Relaxed surfaces of Cs6ZnTl6Sn6 (R-3)

Miller indices refer to the conventional cell with roughly a = 16.2 Å, c = 10.2 Å. A slab's termination, or an adsorbate's site, needn't be the most stable one. Unless it was free, the lattice is the bulk crystal's, which may come from another functional.

A (40-47) slab (54 Cs, 54 Sn, 54 Tl and 9 Zn atoms), relaxed in PBEsol with the first 99 atoms held:
171
Lattice="15.9025 0 0 7.9513 34.9567 0 0 0 32.9389" pbc="T T F"
Tl 8.491 32.227 12.602
Cs 4.057 14.872 12.656
Cs 11.845 3.363 13.507
Sn 16.556 15.899 13.511
Sn 5.873 21.793 13.499
Tl 21.941 34.414 13.539
Tl 6.577 12.344 13.611
Tl 15.363 20.964 13.56
Sn 21.121 24.783 13.573
Cs 10.359 17.238 13.669
Cs 17.389 34.846 13.725
Cs 14.416 12.77 13.793
Zn 7.951 23.808 13.759
Cs 21.446 30.378 13.848
Tl 1.374 0.316 13.907
Sn 10.684 22.834 13.945
Cs 12.008 9.298 14.011
Tl 9.864 13.203 13.979
Sn 10.03 25.824 14.019
Tl 16.442 26.653 13.958
Sn 15.249 31.718 14.007
Sn 8.605 10.325 14.866
Tl 7.412 15.39 14.915
Sn 13.824 16.219 14.854
Sn 13.17 19.209 14.928
Tl 13.989 28.84 14.894
Cs 11.845 32.745 14.862
Tl 14.529 6.77 14.966
Cs 18.31 11.664 15.025
Cs 6.465 7.196 15.148
Zn 15.903 18.234 15.114
Cs 9.438 29.272 15.08
Cs 13.495 24.804 15.204
Tl 1.913 7.629 15.334
Sn 18.635 17.26 15.3
Tl 8.491 21.079 15.313
Tl 17.276 29.699 15.262
Cs 4.057 3.724 15.367
Sn 17.981 20.25 15.374
Sn 7.297 26.144 15.362
Sn 16.556 4.751 16.222
Sn 5.873 10.645 16.21
Tl 6.038 23.266 16.25
Cs 19.797 27.171 16.217
Tl 6.577 1.196 16.322
Tl 15.363 9.816 16.271
Sn 5.219 13.635 16.283
Cs 10.359 6.09 16.38
Cs 17.389 23.698 16.435
Cs 14.416 1.622 16.503
Zn 7.951 12.66 16.469
Cs 5.543 19.23 16.559
Tl 9.325 24.125 16.617
Tl 9.864 2.054 16.689
Sn 10.684 11.686 16.655
Sn 10.03 14.676 16.729
Tl 16.442 15.505 16.668
Sn 15.249 20.569 16.717
Cs 19.96 33.106 16.722
Tl 7.412 4.242 17.626
Sn 13.824 5.07 17.565
Sn 13.17 8.061 17.639
Tl 13.989 17.692 17.605
Cs 11.845 21.597 17.572
Sn 16.556 34.133 17.577
Cs 2.408 0.516 17.735
Tl 22.48 30.578 17.677
Zn 15.903 7.086 17.825
Cs 9.438 18.124 17.791
Cs 13.495 13.656 17.914
Cs 14.416 31.005 17.859
Sn 2.732 6.112 18.011
Tl 8.491 9.93 18.024
Tl 17.276 18.551 17.973
Tl 9.864 31.437 18.045
Sn 2.079 9.102 18.084
Sn 7.297 14.995 18.073
Cs 12.008 27.532 18.077
Cs 3.894 16.023 18.928
Sn 8.605 28.559 18.932
Sn 13.824 34.453 18.92
Sn 5.219 2.486 18.994
Tl 6.038 12.118 18.96
Tl 14.529 25.004 19.032
Tl 23.314 33.624 18.981
Cs 17.389 12.55 19.146
Cs 18.31 29.899 19.09
Zn 7.951 1.512 19.18
Cs 6.465 25.431 19.214
Cs 5.543 8.082 19.269
Tl 9.325 12.977 19.328
Sn 10.684 0.537 19.366
Sn 10.03 3.528 19.44
Tl 16.442 4.356 19.379
Sn 15.249 9.421 19.428
Cs 19.96 21.958 19.432
Tl 17.816 25.863 19.4
Cs 11.845 10.449 20.283
Tl 15.363 28.05 20.336
Tl 22.398 34.73 8.155
Tl 1.862 0.558 8.482
Cs 12.314 32.223 8.597
Cs 18.644 33.502 9.111
Tl 15.372 2.804 9.479
Tl 14.501 29.137 9.474
Sn 8.582 32.634 9.456
Cs 21.94 29.726 9.615
Tl 17.794 29.803 9.791
Cs 20.007 26.098 10.082
Sn 16.521 27.036 10.787
Cs 10.449 28.379 10.82
Tl 15.494 32.14 10.822
Zn 15.869 0.089 10.912
Sn 13.115 0.969 10.886
Tl 6.585 23.437 10.871
Sn 21.782 32.976 10.862
Cs 13.89 24.201 10.956
Tl 9.836 24.242 11.19
Sn 10.601 33.991 11.27
Sn 2.046 2.038 11.355
Cs 12.093 20.534 11.423
Cs 16.744 5.519 12.138
Cs 5.645 0.532 12.221
Tl 14.523 17.887 12.215
Sn 8.602 21.399 12.183
Cs 18.399 22.618 12.209
Tl 7.444 26.511 12.19
Sn 13.834 27.479 12.161
Sn 13.179 30.451 12.189
Cs 5.959 18.493 12.324
Zn 15.912 29.427 12.35
Tl 17.795 18.698 12.536
Sn 18.619 28.402 12.576
Sn 18.009 31.384 12.621
Sn 15.202 2.295 12.713
Sn 16.603 23.026 20.226
Sn 21.747 28.893 20.318
Tl 14.011 6.622 20.403
Sn 21.137 31.875 20.363
Cs 9.944 6.827 20.615
Zn 7.942 30.85 20.589
Cs 13.406 2.702 20.73
Tl 17.282 7.433 20.724
Cs 10.258 24.788 20.718
Sn 10.675 29.827 20.75
Tl 16.41 33.766 20.749
Sn 7.301 3.921 20.755
Cs 15.061 19.801 20.8
Sn 10.019 32.798 20.778
Cs 3.81 4.787 21.516
Sn 13.857 23.282 21.584
Tl 6.067 1.079 21.749
Sn 13.253 26.286 21.669
Cs 2.013 1.12 21.983
Zn 15.936 25.231 22.027
Tl 9.318 1.883 22.068
Sn 18.69 24.352 22.053
Sn 17.974 27.301 22.077
Tl 8.359 28.137 22.117
Cs 13.405 31.898 22.119
Sn 23.235 33.241 22.152
Cs 19.75 34.179 22.857
Tl 21.962 30.474 23.148
Cs 17.817 30.551 23.324
Tl 16.434 22.517 23.46
Sn 15.272 27.643 23.483
Tl 9.353 31.14 23.465
Cs 21.112 26.775 23.828
Cs 11.54 28.054 24.342
Tl 14.04 24.763 24.457
Tl 17.358 25.547 24.784
